Relaxed structures from a DFT study of interstitial F at the coincidence interface of NiAl(110) with Si-terminated 3C-SiC(111)

They can include metastable forms and reference structures, such as a clean host or a free molecule. Learned potentials proposed many of the starting structures, and made any amorphous part.

A periodic cell (Al60C56FNi60Si56), relaxed in r2SCAN with the first 48 atoms held:
233
Lattice="0 8.0993 0 -14.3177 0 0 -0.8607 0.5559 22.5271" pbc="T T T"
Ni -14.124 4.299 0.047
Ni -2.781 4.528 0.047
Al -9.763 6.338 0.011
Al -7.002 6.496 0.005
Ni -11.021 0.296 0.065
Ni -5.818 0.423 0.099
Ni -11.247 4.211 0.06
Ni -5.642 4.622 0.052
Ni -8.423 0.362 0.175
Si -0.983 2.911 19.941
Si -4.018 3.498 19.939
Si -2.995 0.574 19.981
Si -6.059 1.154 20.046
Si -12.248 2.318 19.992
Si -7.07 4.089 19.998
Si -10.185 4.643 19.998
Si -13.252 5.197 19.985
Si -1.98 5.768 19.963
Si -5.034 6.35 19.972
Si -8.126 6.944 19.963
Si -11.228 7.547 19.997
Si -14.271 8.115 19.969
Si -9.154 1.729 20.083
C -5.705 2.917 20.533
C -12.92 6.954 20.512
C -13.958 1.771 20.632
C -2.678 2.324 20.575
C -11.867 4.051 20.627
C -14.94 4.632 20.563
C -3.672 5.217 20.558
C -6.752 5.821 20.614
C -9.829 6.373 20.64
C -1.64 7.537 20.566
C -7.776 0.564 20.729
C -10.888 1.192 20.685
C -8.787 3.513 20.653
C -4.682 8.102 20.661
Ni -14.864 0.825 22.399
Ni -3.714 1.017 22.411
Al -13.605 2.851 22.443
Al -10.721 2.905 22.385
Al -2.242 3.004 22.447
Ni -9.293 4.966 22.406
Al -13.447 6.874 22.447
Al -7.948 3.015 22.503
Al -5.167 3.062 22.468
Al -2.092 6.977 22.46
Al -5.022 7.127 22.519
Al -1.276 0.371 1.832
Al -12.683 0.323 1.894
Al -4.177 0.416 1.94
Ni -14.175 2.364 1.912
Ni -2.779 2.421 1.877
Ni -5.642 2.45 1.936
Al -1.281 4.418 1.949
Ni -14.1 6.415 1.856
Ni -11.229 6.391 1.926
Ni -2.696 6.463 1.931
Ni -11.258 2.323 1.962
Ni -8.457 2.377 1.971
Al -12.691 4.372 1.966
Al -9.825 4.381 1.981
Al -7.04 4.438 1.992
Al -4.176 4.459 1.987
Ni -8.409 6.452 2.028
Ni -5.596 6.501 2.025
Al -9.833 0.341 2.085
Al -7.028 0.395 2.107
Ni -2.694 0.347 3.89
Ni -14.148 0.382 3.859
Al -12.727 2.38 3.949
Al -1.292 2.383 3.92
Ni -14.137 4.403 3.941
Al -1.23 6.45 3.921
Ni -5.56 0.346 4.023
Ni -11.306 0.38 3.99
Al -9.847 2.391 4.028
Al -6.997 2.4 4.042
Al -4.145 2.392 3.983
Ni -11.28 4.391 3.974
Ni -8.43 4.416 4.012
Ni -5.582 4.428 3.989
Ni -2.703 4.434 3.971
Al -12.708 6.436 3.956
Al -9.87 6.425 4.036
Al -4.126 6.45 3.989
Ni -8.426 0.363 4.102
Al -7.006 6.434 4.065
Al -1.236 0.369 5.898
Al -1.233 4.421 5.926
Al -12.751 0.367 5.961
Al -9.9 0.368 6.026
Al -4.09 0.366 5.976
Ni -14.163 2.408 5.954
Ni -11.322 2.394 5.996
Ni -2.656 2.414 5.994
Al -12.716 4.427 5.978
Al -9.866 4.419 6.041
Al -4.126 4.406 5.981
Ni -14.134 6.43 5.991
Ni -5.544 6.423 6.049
Ni -2.647 6.429 5.967
Al -6.957 0.363 6.071
Ni -8.419 2.368 6.084
Ni -5.546 2.37 6.069
Al -7.001 4.397 6.058
Ni -11.317 6.453 6.053
Ni -8.448 6.461 6.082
Ni -2.59 0.279 7.905
Ni -2.608 4.471 7.901
Ni -14.168 0.424 7.961
Ni -11.348 0.414 8.007
Ni -8.47 0.38 7.997
Al -12.779 2.413 7.993
Al -9.932 2.406 8.035
Al -3.998 2.386 8.003
Al -1.283 2.391 8.037
Ni -14.172 4.401 7.965
Al -6.978 6.386 8.044
Al -4.044 6.43 7.991
Al -1.173 6.445 8.031
Ni -5.463 0.355 8.076
Al -6.96 2.394 8.137
Ni -11.357 4.424 8.054
Ni -8.467 4.392 8.123
Ni -5.493 4.416 8.053
Al -9.908 6.444 8.091
Al -12.751 6.47 8.083
Al -3.923 0.318 9.947
Al -7.062 8.284 9.88
Al -9.911 0.347 10.046
Al -12.769 0.398 9.999
Al -1.224 0.37 9.998
Ni -8.688 2.317 10.048
Ni -11.497 2.407 10.035
Ni -5.145 2.551 9.961
Al -1.26 4.387 9.995
Al -12.781 4.464 10.009
Al -3.977 4.489 9.986
Ni -2.52 6.36 10.042
Ni -5.402 6.452 9.992
Ni -14.238 2.451 10.053
Al -9.939 4.438 10.055
Al -6.954 4.421 10.057
Ni -8.435 6.459 10.078
Ni -11.347 6.574 10.175
Ni -14.11 6.495 10.323
Ni -2.647 2.294 10.837
F -6.33 1.272 11.127
Si -12.218 2.291 12.317
Si -2.074 5.785 12.329
Si -5.158 6.331 12.312
Si -9.174 1.739 12.386
Si -0.946 2.857 12.383
Si -4.109 3.412 12.448
Si -13.311 5.237 12.425
Si -8.192 6.873 12.395
Si -11.224 7.436 12.417
Si -14.286 7.999 12.42
Si -3.043 0.55 12.463
Si -7.173 4.02 12.484
Si -10.221 4.626 12.494
Si -6.153 1.123 12.804
C -10.873 1.12 13.024
C -13.924 1.683 13.007
C -11.939 4.035 13.048
C -0.691 4.617 13.02
C -3.769 5.186 13.009
C -7.853 0.535 13.122
C -2.691 2.302 13.055
C -8.861 3.451 13.12
C -6.809 5.767 13.093
C -9.863 6.347 13.137
C -12.915 6.924 13.128
C -1.692 7.492 13.065
C -4.757 8.066 13.072
C -5.788 2.87 13.153
Si -10.882 1.139 14.939
Si -13.94 1.71 14.922
Si -11.918 4.032 14.949
Si -0.668 4.614 14.923
Si -3.736 5.189 14.921
Si -7.85 0.552 15.013
Si -2.693 2.302 14.956
Si -5.772 2.894 15.035
Si -8.847 3.454 14.997
Si -6.799 5.776 14.967
Si -9.86 6.349 14.997
Si -12.918 6.923 14.988
Si -1.674 7.498 14.951
Si -4.735 8.065 14.986
C -1.33 1.147 15.55
C -13.617 3.455 15.55
C -2.362 4.047 15.545
C -12.576 0.574 15.579
C -4.395 1.72 15.587
C -7.478 2.3 15.629
C -10.548 2.877 15.595
C -5.424 4.637 15.594
C -8.49 5.2 15.609
C -11.557 5.768 15.603
C -14.627 6.349 15.57
C -3.373 6.922 15.568
C -6.448 7.517 15.597
C -9.531 8.096 15.622
Si -1.329 1.154 17.445
Si -13.605 3.469 17.447
Si -2.349 4.055 17.438
Si -12.579 0.579 17.469
Si -4.391 1.728 17.483
Si -7.463 2.308 17.524
Si -10.534 2.884 17.497
Si -5.411 4.634 17.476
Si -8.48 5.199 17.487
Si -11.553 5.773 17.486
Si -14.616 6.357 17.463
Si -3.362 6.936 17.463
Si -6.433 7.524 17.484
Si -9.516 8.107 17.502
C -3.024 0.58 18.082
C -6.094 1.15 18.131
C -12.241 2.318 18.102
C -0.987 2.897 18.053
C -4.038 3.479 18.054
C -7.11 4.061 18.106
C -10.177 4.627 18.111
C -13.249 5.197 18.078
C -1.996 5.79 18.064
C -5.064 6.38 18.087
C -8.138 6.954 18.097
C -11.204 7.528 18.11
C -14.281 8.115 18.071
C -9.165 1.737 18.166

A periodic cell (Al60C56FNi60Si56), relaxed in r2SCAN with the first 48 atoms held:
233
Lattice="0 8.0993 0 -14.3177 0 0 -0.8607 0.5559 22.5271" pbc="T T T"
Ni -14.124 4.299 0.047
Ni -2.781 4.528 0.047
Al -9.763 6.338 0.011
Al -7.002 6.496 0.005
Ni -11.021 0.296 0.065
Ni -5.818 0.423 0.099
Ni -11.247 4.211 0.06
Ni -5.642 4.622 0.052
Ni -8.423 0.362 0.175
Si -0.983 2.911 19.941
Si -4.018 3.498 19.939
Si -2.995 0.574 19.981
Si -6.059 1.154 20.046
Si -12.248 2.318 19.992
Si -7.07 4.089 19.998
Si -10.185 4.643 19.998
Si -13.252 5.197 19.985
Si -1.98 5.768 19.963
Si -5.034 6.35 19.972
Si -8.126 6.944 19.963
Si -11.228 7.547 19.997
Si -14.271 8.115 19.969
Si -9.154 1.729 20.083
C -5.705 2.917 20.533
C -12.92 6.954 20.512
C -13.958 1.771 20.632
C -2.678 2.324 20.575
C -11.867 4.051 20.627
C -14.94 4.632 20.563
C -3.672 5.217 20.558
C -6.752 5.821 20.614
C -9.829 6.373 20.64
C -1.64 7.537 20.566
C -7.776 0.564 20.729
C -10.888 1.192 20.685
C -8.787 3.513 20.653
C -4.682 8.102 20.661
Ni -14.864 0.825 22.399
Ni -3.714 1.017 22.411
Al -13.605 2.851 22.443
Al -10.721 2.905 22.385
Al -2.242 3.004 22.447
Ni -9.293 4.966 22.406
Al -13.447 6.874 22.447
Al -7.948 3.015 22.503
Al -5.167 3.062 22.468
Al -2.092 6.977 22.46
Al -5.022 7.127 22.519
Al -1.264 0.389 1.829
Al -12.681 0.343 1.905
Al -4.176 0.435 1.931
Ni -14.167 2.383 1.922
Ni -2.771 2.437 1.875
Ni -5.644 2.467 1.931
Al -1.274 4.438 1.948
Ni -14.091 6.433 1.857
Ni -11.231 6.411 1.929
Ni -2.686 6.482 1.923
Ni -11.262 2.341 1.97
Ni -8.467 2.407 1.964
Al -12.689 4.392 1.973
Al -9.834 4.404 1.987
Al -7.045 4.46 1.99
Al -4.174 4.479 1.982
Ni -8.419 6.478 2.034
Ni -5.599 6.518 2.019
Al -9.839 0.367 2.091
Al -7.036 0.421 2.105
Ni -14.147 0.433 3.877
Ni -2.68 0.394 3.87
Al -1.295 2.429 3.929
Al -1.223 6.496 3.921
Ni -11.301 0.425 4.017
Ni -5.554 0.395 4.004
Al -12.718 2.426 3.973
Al -9.85 2.435 4.039
Al -7 2.446 4.036
Al -4.135 2.441 3.961
Ni -14.137 4.444 3.953
Ni -11.283 4.437 3.994
Ni -8.437 4.46 4.011
Ni -5.578 4.487 3.98
Ni -2.689 4.481 3.959
Al -12.711 6.482 3.969
Al -9.876 6.471 4.049
Al -4.112 6.499 3.967
Ni -8.44 0.399 4.109
Al -7.006 6.485 4.051
Al -4.073 0.435 5.942
Al -1.252 0.435 5.909
Al -1.25 4.486 5.938
Al -12.759 0.44 5.979
Al -6.953 0.442 6.046
Ni -14.185 2.476 5.956
Ni -11.297 2.465 6.045
Ni -5.496 2.451 6.027
Ni -2.691 2.483 6.011
Al -12.721 4.497 6.002
Al -6.978 4.474 6.03
Al -4.114 4.478 5.956
Ni -14.151 6.501 6.006
Ni -5.522 6.509 6.006
Ni -2.647 6.495 5.964
Al -9.871 0.442 6.072
Ni -8.422 2.437 6.088
Al -9.866 4.485 6.061
Ni -11.321 6.535 6.066
Ni -8.429 6.515 6.077
Ni -2.638 0.38 7.919
Ni -2.66 4.518 7.92
Ni -5.42 0.393 7.99
Ni -14.206 0.51 7.977
Ni -11.359 0.53 8.014
Al -12.817 2.501 7.979
Al -6.847 2.484 8.023
Al -1.326 2.466 8.033
Ni -14.219 4.481 7.983
Ni -5.451 4.522 7.998
Al -6.924 6.539 8.024
Al -4.029 6.501 7.984
Ni -8.379 0.492 8.071
Al -4.061 2.447 8.113
Al -9.853 2.528 8.129
Ni -11.37 4.505 8.097
Ni -8.381 4.554 8.072
Al -9.89 6.519 8.065
Al -1.217 6.523 8.051
Al -12.775 6.555 8.081
Al -9.935 0.337 9.919
Ni -8.057 2.71 9.923
Al -6.823 0.424 9.989
Al -4.015 0.396 9.994
Al -1.291 0.442 9.998
Al -12.806 0.472 10.011
Ni -14.322 2.526 10.05
Ni -11.634 2.505 10.009
Al -4.05 4.451 9.995
Al -1.32 4.461 10.004
Al -12.831 4.563 10.015
Al -9.861 4.588 10.04
Al -6.875 4.662 10.031
Ni -5.36 6.496 9.991
Ni -8.335 6.67 10.011
Ni -2.6 6.414 10.075
Ni -11.383 6.646 10.141
Ni -5.423 2.407 10.303
Ni -14.184 6.602 10.319
Ni -2.727 2.357 10.822
F -9.346 1.627 11.103
Si -12.237 2.281 12.334
Si -2.078 5.779 12.341
Si -5.141 6.328 12.308
Si -8.198 6.859 12.341
Si -6.108 1.144 12.43
Si -0.955 2.851 12.367
Si -13.312 5.219 12.437
Si -11.235 7.402 12.418
Si -14.289 7.98 12.416
Si -3.045 0.533 12.464
Si -4.121 3.417 12.465
Si -7.165 3.961 12.471
Si -10.226 4.576 12.471
Si -9.209 1.658 12.796
C -13.936 1.667 13.008
C -2.697 2.291 13.046
C -0.695 4.605 13.023
C -3.767 5.181 13.018
C -6.818 5.738 13.046
C -4.761 8.059 13.04
C -7.811 0.514 13.089
C -10.917 1.083 13.109
C -5.794 2.852 13.13
C -11.94 4.016 13.061
C -9.858 6.309 13.114
C -12.92 6.906 13.137
C -1.689 7.485 13.069
C -8.856 3.409 13.151
Si -13.952 1.7 14.926
Si -0.673 4.603 14.925
Si -3.74 5.183 14.923
Si -6.795 5.751 14.943
Si -4.745 8.065 14.941
Si -7.797 0.529 14.997
Si -10.917 1.112 15.004
Si -2.7 2.293 14.95
Si -5.776 2.86 15.006
Si -8.838 3.448 15.037
Si -11.919 4.021 14.958
Si -9.857 6.333 14.981
Si -12.925 6.908 14.995
Si -1.681 7.489 14.954
C -2.366 4.037 15.544
C -12.6 0.556 15.606
C -1.337 1.139 15.551
C -4.399 1.707 15.574
C -7.472 2.279 15.632
C -10.55 2.865 15.612
C -13.62 3.445 15.552
C -5.428 4.613 15.578
C -8.486 5.192 15.609
C -11.554 5.759 15.602
C -14.633 6.338 15.573
C -3.382 6.919 15.56
C -6.436 7.489 15.584
C -9.514 8.082 15.607
Si -1.334 1.149 17.447
Si -13.608 3.463 17.449
Si -2.352 4.048 17.436
Si -12.59 0.569 17.486
Si -4.393 1.719 17.473
Si -7.458 2.295 17.526
Si -10.535 2.879 17.51
Si -5.413 4.622 17.466
Si -8.476 5.194 17.489
Si -11.552 5.768 17.486
Si -14.621 6.35 17.465
Si -3.367 6.932 17.455
Si -6.427 7.51 17.477
Si -9.508 8.097 17.497
C -3.028 0.575 18.081
C -6.092 1.138 18.128
C -12.244 2.312 18.107
C -0.99 2.892 18.053
C -4.04 3.471 18.05
C -7.11 4.052 18.104
C -10.175 4.624 18.112
C -13.249 5.193 18.078
C -2 5.785 18.062
C -5.064 6.368 18.084
C -8.134 6.947 18.096
C -11.201 7.523 18.108
C -14.289 8.109 18.077
C -9.164 1.73 18.165

A periodic cell (Al60C56FNi60Si56), relaxed in r2SCAN with the first 48 atoms held:
233
Lattice="0 8.0993 0 -14.3177 0 0 -0.8607 0.5559 22.5271" pbc="T T T"
Ni -14.124 4.299 0.047
Ni -2.781 4.528 0.047
Al -9.763 6.338 0.011
Al -7.002 6.496 0.005
Ni -11.021 0.296 0.065
Ni -5.818 0.423 0.099
Ni -11.247 4.211 0.06
Ni -5.642 4.622 0.052
Ni -8.423 0.362 0.175
Si -0.983 2.911 19.941
Si -4.018 3.498 19.939
Si -2.995 0.574 19.981
Si -6.059 1.154 20.046
Si -12.248 2.318 19.992
Si -7.07 4.089 19.998
Si -10.185 4.643 19.998
Si -13.252 5.197 19.985
Si -1.98 5.768 19.963
Si -5.034 6.35 19.972
Si -8.126 6.944 19.963
Si -11.228 7.547 19.997
Si -14.271 8.115 19.969
Si -9.154 1.729 20.083
C -5.705 2.917 20.533
C -12.92 6.954 20.512
C -13.958 1.771 20.632
C -2.678 2.324 20.575
C -11.867 4.051 20.627
C -14.94 4.632 20.563
C -3.672 5.217 20.558
C -6.752 5.821 20.614
C -9.829 6.373 20.64
C -1.64 7.537 20.566
C -7.776 0.564 20.729
C -10.888 1.192 20.685
C -8.787 3.513 20.653
C -4.682 8.102 20.661
Ni -14.864 0.825 22.399
Ni -3.714 1.017 22.411
Al -13.605 2.851 22.443
Al -10.721 2.905 22.385
Al -2.242 3.004 22.447
Ni -9.293 4.966 22.406
Al -13.447 6.874 22.447
Al -7.948 3.015 22.503
Al -5.167 3.062 22.468
Al -2.092 6.977 22.46
Al -5.022 7.127 22.519
Al -1.28 0.377 1.836
Al -12.696 0.33 1.906
Al -4.182 0.421 1.932
Ni -14.183 2.373 1.921
Ni -2.782 2.426 1.876
Ni -5.651 2.451 1.931
Ni -14.107 6.423 1.865
Ni -11.246 6.397 1.928
Ni -2.696 6.468 1.931
Ni -11.275 2.327 1.967
Ni -8.475 2.384 1.967
Al -12.704 4.376 1.973
Al -9.843 4.387 1.983
Al -7.054 4.442 1.982
Al -1.286 4.423 1.953
Al -4.184 4.463 1.982
Ni -8.429 6.458 2.024
Ni -5.605 6.504 2.015
Al -9.852 0.347 2.087
Al -7.044 0.402 2.097
Ni -14.173 0.393 3.881
Ni -2.709 0.357 3.884
Al -1.319 2.39 3.934
Al -1.251 6.456 3.94
Ni -11.326 0.383 4.009
Ni -5.579 0.358 3.994
Al -12.743 2.385 3.97
Al -9.868 2.399 4.029
Al -7.017 2.412 4.029
Al -4.172 2.404 3.967
Ni -14.16 4.407 3.956
Ni -11.306 4.398 3.985
Ni -8.451 4.429 3.996
Ni -5.606 4.45 3.974
Ni -2.723 4.44 3.966
Al -12.735 6.443 3.979
Al -9.896 6.434 4.038
Al -7.027 6.446 4.039
Al -4.14 6.459 3.973
Ni -8.453 0.37 4.09
Al -4.138 0.375 5.945
Al -1.29 0.37 5.919
Al -1.292 4.422 5.942
Al -12.783 0.367 5.993
Al -9.899 0.377 6.041
Al -6.982 0.378 6.031
Ni -14.204 2.403 5.96
Ni -11.316 2.398 6.023
Ni -2.754 2.414 6
Al -12.748 4.43 6.003
Al -9.871 4.429 6.027
Al -7.022 4.409 6.036
Al -4.18 4.412 5.964
Ni -14.178 6.427 6.029
Ni -5.577 6.442 6.01
Ni -2.71 6.432 5.98
Ni -8.432 2.372 6.074
Ni -5.57 2.384 6.063
Ni -11.34 6.466 6.069
Ni -8.447 6.469 6.056
Ni -2.741 0.308 7.904
Ni -2.747 4.453 7.911
Ni -5.52 0.332 8.003
Ni -14.264 0.436 8.006
Ni -11.318 0.434 8.02
Ni -8.398 0.384 8.011
Al -12.8 2.37 7.961
Al -1.37 2.408 7.967
Ni -14.253 4.407 7.988
Ni -5.554 4.408 8.04
Ni -11.305 4.45 8.026
Al -6.982 6.435 8.043
Al -4.129 6.426 8.001
Al -1.29 6.457 8.034
Al -9.876 2.423 8.074
Al -6.974 2.397 8.124
Al -4.127 2.374 8.12
Ni -8.447 4.423 8.095
Al -12.786 6.496 8.105
Al -9.869 6.474 8.069
Al -12.757 4.233 9.788
Al -1.443 4.386 9.947
Al -4.14 0.343 10.021
Al -12.783 0.424 10.004
Al -9.807 0.429 10.031
Al -6.958 0.355 10.036
Al -1.481 0.521 9.955
Ni -11.436 2.37 10.042
Ni -14.387 2.489 9.989
Al -4.147 4.38 10.002
Al -7.006 4.457 10.043
Ni -5.465 6.423 10.023
Ni -8.493 2.361 10.125
Al -9.902 4.488 10.061
Ni -2.696 6.38 10.066
Ni -8.353 6.548 10.052
Ni -11.186 6.712 10.102
Ni -14.442 6.855 10.199
Ni -5.557 2.303 10.281
Ni -2.815 2.351 10.883
F -13.167 5.31 11.118
Si -12.175 2.268 12.327
Si -0.925 2.848 12.346
Si -2.045 5.804 12.326
Si -5.117 6.342 12.326
Si -6.08 1.161 12.431
Si -9.126 1.726 12.388
Si -8.157 6.883 12.368
Si -11.182 7.429 12.4
Si -14.271 7.982 12.394
Si -3.028 0.546 12.479
Si -4.098 3.446 12.499
Si -7.144 4.013 12.491
Si -10.181 4.616 12.5
Si -13.241 5.171 12.801
C -7.782 0.545 13.043
C -10.836 1.107 13.031
C -13.898 1.669 12.989
C -0.66 4.607 13.043
C -3.729 5.202 13.03
C -4.733 8.075 13.046
C -2.666 2.307 13.052
C -5.772 2.875 13.128
C -8.831 3.44 13.125
C -11.882 3.995 13.125
C -6.782 5.768 13.076
C -9.826 6.34 13.131
C -1.666 7.502 13.073
C -12.89 6.913 13.162
Si -7.789 0.556 14.948
Si -10.846 1.129 14.941
Si -13.923 1.706 14.915
Si -3.721 5.2 14.933
Si -4.732 8.077 14.946
Si -2.682 2.3 14.954
Si -5.761 2.874 15.005
Si -8.815 3.446 15.002
Si -11.867 4.006 15.014
Si -0.667 4.605 14.964
Si -6.775 5.772 14.957
Si -9.827 6.348 14.991
Si -12.893 6.939 15.023
Si -1.663 7.501 14.957
C -1.313 1.15 15.549
C -12.552 0.583 15.587
C -4.381 1.719 15.575
C -7.454 2.29 15.619
C -10.51 2.86 15.621
C -13.598 3.45 15.563
C -2.354 4.043 15.556
C -5.408 4.625 15.582
C -8.466 5.194 15.607
C -11.529 5.767 15.615
C -14.612 6.351 15.58
C -3.363 6.933 15.565
C -6.425 7.513 15.58
C -9.485 8.096 15.598
Si -1.32 1.155 17.446
Si -2.343 4.053 17.447
Si -12.564 0.582 17.476
Si -4.383 1.725 17.474
Si -7.447 2.301 17.516
Si -10.511 2.877 17.513
Si -13.595 3.466 17.46
Si -5.402 4.629 17.468
Si -8.464 5.196 17.485
Si -11.535 5.774 17.495
Si -14.608 6.358 17.472
Si -3.357 6.94 17.459
Si -6.42 7.522 17.471
Si -9.491 8.106 17.488
C -3.016 0.581 18.081
C -6.082 1.145 18.127
C -12.228 2.318 18.108
C -0.979 2.897 18.056
C -4.032 3.476 18.053
C -7.1 4.056 18.103
C -10.163 4.625 18.114
C -13.238 5.198 18.08
C -1.99 5.792 18.064
C -5.056 6.377 18.083
C -8.124 6.951 18.094
C -11.187 7.531 18.106
C -14.27 8.117 18.072
C -9.148 1.732 18.168

A periodic cell (Al60C56FNi60Si56), relaxed in r2SCAN with the first 48 atoms held:
233
Lattice="0 8.0993 0 -14.3177 0 0 -0.8607 0.5559 22.5271" pbc="T T T"
Ni -14.124 4.299 0.047
Ni -2.781 4.528 0.047
Al -9.763 6.338 0.011
Al -7.002 6.496 0.005
Ni -11.021 0.296 0.065
Ni -5.818 0.423 0.099
Ni -11.247 4.211 0.06
Ni -5.642 4.622 0.052
Ni -8.423 0.362 0.175
Si -0.983 2.911 19.941
Si -4.018 3.498 19.939
Si -2.995 0.574 19.981
Si -6.059 1.154 20.046
Si -12.248 2.318 19.992
Si -7.07 4.089 19.998
Si -10.185 4.643 19.998
Si -13.252 5.197 19.985
Si -1.98 5.768 19.963
Si -5.034 6.35 19.972
Si -8.126 6.944 19.963
Si -11.228 7.547 19.997
Si -14.271 8.115 19.969
Si -9.154 1.729 20.083
C -5.705 2.917 20.533
C -12.92 6.954 20.512
C -13.958 1.771 20.632
C -2.678 2.324 20.575
C -11.867 4.051 20.627
C -14.94 4.632 20.563
C -3.672 5.217 20.558
C -6.752 5.821 20.614
C -9.829 6.373 20.64
C -1.64 7.537 20.566
C -7.776 0.564 20.729
C -10.888 1.192 20.685
C -8.787 3.513 20.653
C -4.682 8.102 20.661
Ni -14.864 0.825 22.399
Ni -3.714 1.017 22.411
Al -13.605 2.851 22.443
Al -10.721 2.905 22.385
Al -2.242 3.004 22.447
Ni -9.293 4.966 22.406
Al -13.447 6.874 22.447
Al -7.948 3.015 22.503
Al -5.167 3.062 22.468
Al -2.092 6.977 22.46
Al -5.022 7.127 22.519
Al -1.28 0.364 1.831
Al -12.692 0.316 1.901
Al -4.181 0.409 1.934
Ni -14.183 2.356 1.914
Ni -5.648 2.438 1.932
Ni -2.781 2.414 1.875
Al -1.285 4.409 1.948
Ni -14.106 6.408 1.86
Ni -11.24 6.383 1.93
Ni -2.696 6.457 1.927
Ni -11.268 2.315 1.966
Ni -8.468 2.37 1.97
Al -12.701 4.362 1.972
Al -9.839 4.372 1.982
Al -7.048 4.429 1.985
Al -4.179 4.449 1.977
Ni -8.423 6.443 2.028
Ni -5.6 6.492 2.019
Al -9.844 0.331 2.09
Al -7.038 0.384 2.104
Ni -2.706 0.327 3.882
Ni -14.173 0.361 3.869
Al -1.317 2.359 3.929
Al -1.249 6.427 3.929
Ni -5.564 0.325 4.01
Ni -11.324 0.356 4.001
Al -12.747 2.355 3.956
Al -9.862 2.364 4.035
Al -7.002 2.378 4.029
Al -4.156 2.372 3.975
Ni -14.166 4.377 3.95
Ni -11.297 4.365 3.983
Ni -8.448 4.392 3.996
Ni -5.582 4.418 3.968
Ni -2.718 4.41 3.961
Al -12.729 6.412 3.97
Al -9.888 6.401 4.047
Al -4.128 6.428 3.975
Ni -8.441 0.335 4.102
Al -7.018 6.413 4.05
Al -1.283 0.33 5.913
Al -1.289 4.375 5.937
Al -12.787 0.323 5.969
Al -9.904 0.317 6.042
Al -6.969 0.325 6.048
Al -4.101 0.329 5.964
Ni -11.347 2.348 6.005
Ni -14.211 2.364 5.957
Ni -2.721 2.367 6.022
Al -12.756 4.385 5.978
Al -9.881 4.376 6.046
Al -6.974 4.364 5.999
Al -4.152 4.364 5.976
Ni -14.185 6.386 6.006
Ni -5.541 6.405 6.014
Ni -2.685 6.384 5.978
Ni -8.409 2.324 6.065
Ni -5.54 2.323 6.061
Ni -11.342 6.406 6.075
Ni -8.447 6.416 6.082
Ni -2.672 0.239 7.94
Ni -2.7 4.401 7.934
Ni -8.403 0.316 8.027
Ni -5.467 0.278 8.017
Ni -14.242 0.376 7.974
Ni -11.396 0.366 8.006
Al -9.907 2.285 7.989
Al -1.354 2.342 8.038
Al -12.838 2.365 7.98
Ni -14.249 4.351 7.957
Ni -11.419 4.361 8.043
Ni -8.318 4.369 7.992
Al -6.942 6.392 8.043
Al -4.086 6.367 8.007
Al -1.244 6.396 8.048
Al -6.943 2.319 8.114
Al -4.091 2.317 8.118
Ni -5.527 4.349 8.053
Al -12.805 6.423 8.08
Al -9.911 6.41 8.097
Al -9.788 4.183 9.704
Al -9.902 0.327 10.029
Al -6.912 0.292 10.034
Al -4.053 0.272 10.023
Al -1.323 0.334 10.013
Al -12.855 0.407 9.992
Ni -11.525 2.368 9.981
Al -4.096 4.332 10.003
Al -12.877 4.411 9.973
Al -1.35 4.354 9.993
Ni -5.423 6.374 10.021
Ni -8.32 6.532 10.027
Ni -8.519 2.21 10.065
Ni -14.341 2.423 10.05
Al -6.976 4.385 10.051
Ni -2.615 6.317 10.059
Ni -11.451 6.677 10.14
Ni -5.494 2.225 10.226
Ni -14.168 6.478 10.325
Ni -2.747 2.285 10.848
F -10.277 4.874 11.2
Si -12.184 2.293 12.312
Si -2.054 5.792 12.332
Si -5.122 6.347 12.33
Si -6.085 1.173 12.417
Si -9.135 1.742 12.362
Si -0.936 2.861 12.366
Si -13.292 5.244 12.422
Si -8.153 6.899 12.377
Si -11.212 7.462 12.426
Si -14.267 8.006 12.418
Si -3.026 0.546 12.481
Si -4.097 3.439 12.48
Si -7.142 4.058 12.49
Si -10.204 4.636 12.842
C -7.793 0.566 13.043
C -10.841 1.135 13.027
C -13.902 1.694 12.999
C -2.674 2.307 13.049
C -0.67 4.618 13.02
C -3.74 5.201 13.028
C -4.737 8.083 13.044
C -5.782 2.889 13.118
C -8.835 3.461 13.14
C -11.923 4.034 13.1
C -6.785 5.794 13.099
C -12.898 6.931 13.134
C -1.665 7.499 13.066
C -9.837 6.381 13.19
Si -7.793 0.57 14.95
Si -10.859 1.15 14.94
Si -13.928 1.715 14.919
Si -0.66 4.619 14.925
Si -3.723 5.202 14.93
Si -4.735 8.086 14.943
Si -2.684 2.308 14.953
Si -5.761 2.886 14.997
Si -8.813 3.451 15.032
Si -11.925 4.031 15.003
Si -6.776 5.789 14.969
Si -9.833 6.39 15.044
Si -12.907 6.931 14.993
Si -1.664 7.503 14.953
C -1.317 1.153 15.547
C -2.351 4.052 15.546
C -12.559 0.583 15.577
C -4.385 1.728 15.573
C -7.454 2.301 15.624
C -10.531 2.885 15.611
C -13.617 3.457 15.566
C -5.412 4.634 15.584
C -8.471 5.21 15.62
C -11.543 5.78 15.617
C -14.615 6.354 15.572
C -3.367 6.938 15.561
C -6.43 7.528 15.585
C -9.49 8.13 15.616
Si -1.323 1.158 17.445
Si -2.343 4.059 17.438
Si -12.57 0.584 17.469
Si -4.385 1.732 17.472
Si -7.447 2.308 17.522
Si -10.523 2.889 17.51
Si -13.604 3.471 17.459
Si -5.403 4.634 17.468
Si -8.467 5.205 17.496
Si -11.546 5.781 17.498
Si -14.612 6.361 17.464
Si -3.359 6.943 17.455
Si -6.422 7.531 17.474
Si -9.495 8.122 17.5
C -3.019 0.585 18.079
C -6.084 1.152 18.129
C -12.235 2.322 18.105
C -0.984 2.899 18.056
C -4.032 3.481 18.052
C -7.102 4.062 18.106
C -10.169 4.633 18.114
C -13.243 5.201 18.081
C -1.992 5.795 18.062
C -5.059 6.382 18.083
C -8.127 6.961 18.096
C -11.19 7.537 18.107
C -14.273 8.119 18.07
C -9.153 1.745 18.17
